Relaxed crystal structures

AgPbTe2 (Fd-3m), relaxed in r2SCAN+rVV10:
{"group": "Fd-3m", "origin": 2, "cell": {"a": 12.219}, "sites": [["Ag", "16c", 0, 0, 0], ["Pb", "16d", 0.5, 0.5, 0.5], ["Te", "32e", 0.2411, 0.2411, 0.2411]]}

KYAgTe4 (P4/nmm), relaxed in r2SCAN+rVV10:
{"group": "P4/nmm", "origin": 2, "cell": {"a": 4.398, "c": 21.511}, "sites": [["Ag", "2a", 0.75, 0.25, 0], ["Te", "2c", 0.25, 0.25, 0.0844], ["K", "2c", 0.25, 0.25, 0.8477], ["Te", "4f", 0.75, 0.25, 0.2909], ["Y", "2c", 0.25, 0.25, 0.4059], ["Te", "2c", 0.25, 0.25, 0.5527]]}

AgSn2SbTe4 (P4/mmm), relaxed in r2SCAN+rVV10:
{"group": "P4/mmm", "cell": {"a": 6.176, "c": 6.192}, "sites": [["Ag", "1a", 0, 0, 0], ["Sb", "1c", 0.5, 0.5, 0], ["Sn", "2e", 0, 0.5, 0.5], ["Te", "1b", 0, 0, 0.5], ["Te", "1d", 0.5, 0.5, 0.5], ["Te", "2f", 0, 0.5, 0]]}

CaAgSn2Te4 (P4/mmm), relaxed in r2SCAN+rVV10:
{"group": "P4/mmm", "cell": {"a": 6.208, "c": 6.187}, "sites": [["Ag", "1a", 0, 0, 0], ["Ca", "1c", 0.5, 0.5, 0], ["Sn", "2e", 0, 0.5, 0.5], ["Te", "1b", 0, 0, 0.5], ["Te", "1d", 0.5, 0.5, 0.5], ["Te", "2f", 0, 0.5, 0]]}

TlYAgTe4 (P4/nmm), relaxed in r2SCAN+rVV10:
{"group": "P4/nmm", "origin": 2, "cell": {"a": 4.366, "c": 21.533}, "sites": [["Ag", "2a", 0.75, 0.25, 0], ["Te", "2c", 0.25, 0.25, 0.0873], ["Tl", "2c", 0.25, 0.25, 0.8536], ["Te", "4f", 0.75, 0.25, 0.2896], ["Y", "2c", 0.25, 0.25, 0.4056], ["Te", "2c", 0.25, 0.25, 0.5528]]}

TlGdAgTe4 (P4/nmm), relaxed in r2SCAN+rVV10:
{"group": "P4/nmm", "origin": 2, "cell": {"a": 4.376, "c": 21.541}, "sites": [["Ag", "2a", 0.75, 0.25, 0], ["Te", "2c", 0.25, 0.25, 0.087], ["Tl", "2c", 0.25, 0.25, 0.8542], ["Te", "4f", 0.75, 0.25, 0.2885], ["Gd", "2c", 0.25, 0.25, 0.405], ["Te", "2c", 0.25, 0.25, 0.5535]]}

KLuAgTe4 (P4/nmm), relaxed in r2SCAN+rVV10:
{"group": "P4/nmm", "origin": 2, "cell": {"a": 4.371, "c": 21.414}, "sites": [["Ag", "2a", 0.75, 0.25, 0], ["Te", "2c", 0.25, 0.25, 0.0854], ["K", "2c", 0.25, 0.25, 0.845], ["Te", "4f", 0.75, 0.25, 0.2943], ["Lu", "2c", 0.25, 0.25, 0.4076], ["Te", "2c", 0.25, 0.25, 0.5515]]}

RbLuAgTe4 (P4/nmm), relaxed in r2SCAN+rVV10:
{"group": "P4/nmm", "origin": 2, "cell": {"a": 4.384, "c": 22.159}, "sites": [["Ag", "2a", 0.75, 0.25, 0], ["Te", "2c", 0.25, 0.25, 0.0816], ["Rb", "2c", 0.25, 0.25, 0.8397], ["Te", "4f", 0.75, 0.25, 0.3016], ["Lu", "2c", 0.25, 0.25, 0.4109], ["Te", "2c", 0.25, 0.25, 0.5497]]}

RbLuAgTe4 (P4/nmm), relaxed in PBEsol:
{"group": "P4/nmm", "origin": 2, "cell": {"a": 4.348, "c": 22.15}, "sites": [["Ag", "2a", 0.75, 0.25, 0], ["Te", "2c", 0.25, 0.25, 0.0805], ["Rb", "2c", 0.25, 0.25, 0.8397], ["Te", "4f", 0.75, 0.25, 0.3037], ["Lu", "2c", 0.25, 0.25, 0.4112], ["Te", "2c", 0.25, 0.25, 0.5493]]}
